Relaxed structures from a DFT study of a kink in the A step (close-packed, with a square microfacet) on the (111) surface of Cu (Fm-3m); unreconstructed, from the vicinal (9 7 13) surface with kinks 6.3 Å apart and terraces 8.5 Å wide

They can include metastable forms, forms that only their symmetry keeps from distorting, and reference structures, such as a clean host or a free molecule. Many lattices were held, and may come from another functional.

A slab (22 Cu atoms), relaxed in PBEsol:
22
Lattice="2.524 0 0 1.262 8.2755 0 0 0 23.4" pbc="T T F"
Cu 1.893 2.667 6.107
Cu 3.155 4.736 6.568
Cu 1.893 6.815 7.091
Cu 1.893 0.646 7.561
Cu 0.631 2.753 8.185
Cu 1.893 4.897 8.724
Cu 3.155 7.028 9.24
Cu 0.631 0.858 9.785
Cu 1.893 2.978 10.343
Cu 3.155 5.105 10.883
Cu 1.893 7.22 11.425
Cu 1.893 1.056 11.975
Cu 0.631 3.171 12.517
Cu 1.893 5.298 13.057
Cu 3.155 7.418 13.615
Cu 0.631 1.248 14.16
Cu 1.893 3.378 14.676
Cu 3.155 5.522 15.215
Cu 1.893 7.629 15.839
Cu 1.893 1.46 16.309
Cu 0.631 3.54 16.832
Cu 1.893 5.608 17.293

A slab (59 Cu atoms), relaxed in PBEsol:
59
Lattice="6.6779 0 0 1.431 8.248 0 0 0 24" pbc="T T F"
Cu 6.668 1.618 6.175
Cu 4.31 2.408 6.352
Cu 1.918 3.162 6.515
Cu 6.206 3.97 6.68
Cu 3.81 4.755 6.876
Cu 1.425 5.538 7.067
Cu 5.717 6.327 7.263
Cu 3.329 7.127 7.434
Cu 7.628 7.917 7.622
Cu 3.823 0.463 7.811
Cu 1.472 1.242 8.045
Cu 5.723 2.055 8.324
Cu 3.329 2.867 8.519
Cu 0.943 3.677 8.724
Cu 5.235 4.485 8.923
Cu 2.849 5.293 9.112
Cu 7.142 6.095 9.308
Cu 4.755 6.901 9.5
Cu 2.374 7.694 9.711
Cu 5.24 0.235 9.934
Cu 2.866 1.038 10.139
Cu 0.489 1.834 10.353
Cu 4.778 2.638 10.565
Cu 2.389 3.445 10.768
Cu 6.675 4.247 10.973
Cu 4.285 5.053 11.172
Cu 1.898 5.853 11.373
Cu 6.19 6.649 11.579
Cu 3.811 7.451 11.783
Cu 0 0 12
Cu 4.297 0.797 12.217
Cu 1.919 1.599 12.421
Cu 6.21 2.395 12.627
Cu 3.824 3.195 12.828
Cu 1.433 4.001 13.027
Cu 5.72 4.803 13.232
Cu 3.331 5.61 13.435
Cu 7.62 6.414 13.647
Cu 5.242 7.21 13.861
Cu 2.869 8.013 14.066
Cu 5.735 0.554 14.289
Cu 3.354 1.347 14.5
Cu 0.967 2.153 14.692
Cu 5.26 2.955 14.888
Cu 2.873 3.763 15.077
Cu 7.165 4.571 15.276
Cu 4.78 5.381 15.481
Cu 2.386 6.193 15.676
Cu 6.637 7.006 15.955
Cu 4.286 7.785 16.189
Cu 0.481 0.331 16.378
Cu 4.78 1.121 16.566
Cu 2.392 1.921 16.737
Cu 6.684 2.71 16.933
Cu 4.299 3.493 17.124
Cu 1.903 4.278 17.32
Cu 6.19 5.086 17.485
Cu 3.799 5.84 17.648
Cu 1.441 6.63 17.825

A slab (17 Cu atoms), relaxed in PBEsol:
17
Lattice="2.524 0 0 1.262 8.2755 0 0 0 20.7" pbc="T T F"
Cu 1.262 7.943 6.118
Cu 1.262 1.74 6.593
Cu 2.524 3.823 7.12
Cu 1.262 5.931 7.558
Cu 2.524 8.043 8.197
Cu 2.524 1.915 8.749
Cu 1.262 4.041 9.265
Cu 2.524 6.145 9.783
Cu 0 0 10.35
Cu 1.262 2.13 10.917
Cu 2.524 4.234 11.435
Cu 1.262 6.36 11.951
Cu 1.262 0.232 12.503
Cu 2.524 2.345 13.142
Cu 1.262 4.452 13.58
Cu 2.524 6.535 14.107
Cu 2.524 0.332 14.582

A slab (45 Cu atoms), relaxed in PBEsol:
45
Lattice="6.6779 0 0 1.431 8.248 0 0 0 21.1" pbc="T T F"
Cu 3.316 7.212 6.159
Cu 7.641 8 6.338
Cu 3.816 0.505 6.503
Cu 1.433 1.313 6.668
Cu 5.716 2.099 6.873
Cu 3.332 2.882 7.073
Cu 0.948 3.671 7.272
Cu 5.24 4.471 7.448
Cu 2.861 5.266 7.623
Cu 7.163 6.059 7.807
Cu 4.805 6.842 8.037
Cu 2.381 7.659 8.312
Cu 5.235 0.225 8.512
Cu 2.856 1.034 8.723
Cu 0.475 1.841 8.92
Cu 4.767 2.645 9.118
Cu 2.384 3.447 9.32
Cu 6.676 4.252 9.509
Cu 4.29 5.045 9.714
Cu 1.906 5.834 9.925
Cu 6.202 6.638 10.12
Cu 3.82 7.439 10.333
Cu 0 0 10.55
Cu 4.289 0.809 10.767
Cu 1.907 1.61 10.98
Cu 6.203 2.414 11.175
Cu 3.819 3.203 11.386
Cu 1.433 3.996 11.591
Cu 5.725 4.801 11.78
Cu 3.342 5.603 11.982
Cu 7.634 6.407 12.18
Cu 5.253 7.214 12.377
Cu 2.874 8.023 12.588
Cu 5.728 0.589 12.788
Cu 3.304 1.406 13.063
Cu 0.946 2.189 13.293
Cu 5.248 2.982 13.477
Cu 2.869 3.777 13.652
Cu 7.161 4.577 13.828
Cu 4.777 5.366 14.027
Cu 2.393 6.149 14.227
Cu 6.675 6.935 14.432
Cu 4.292 7.743 14.597
Cu 0.468 0.248 14.762
Cu 4.793 1.036 14.941
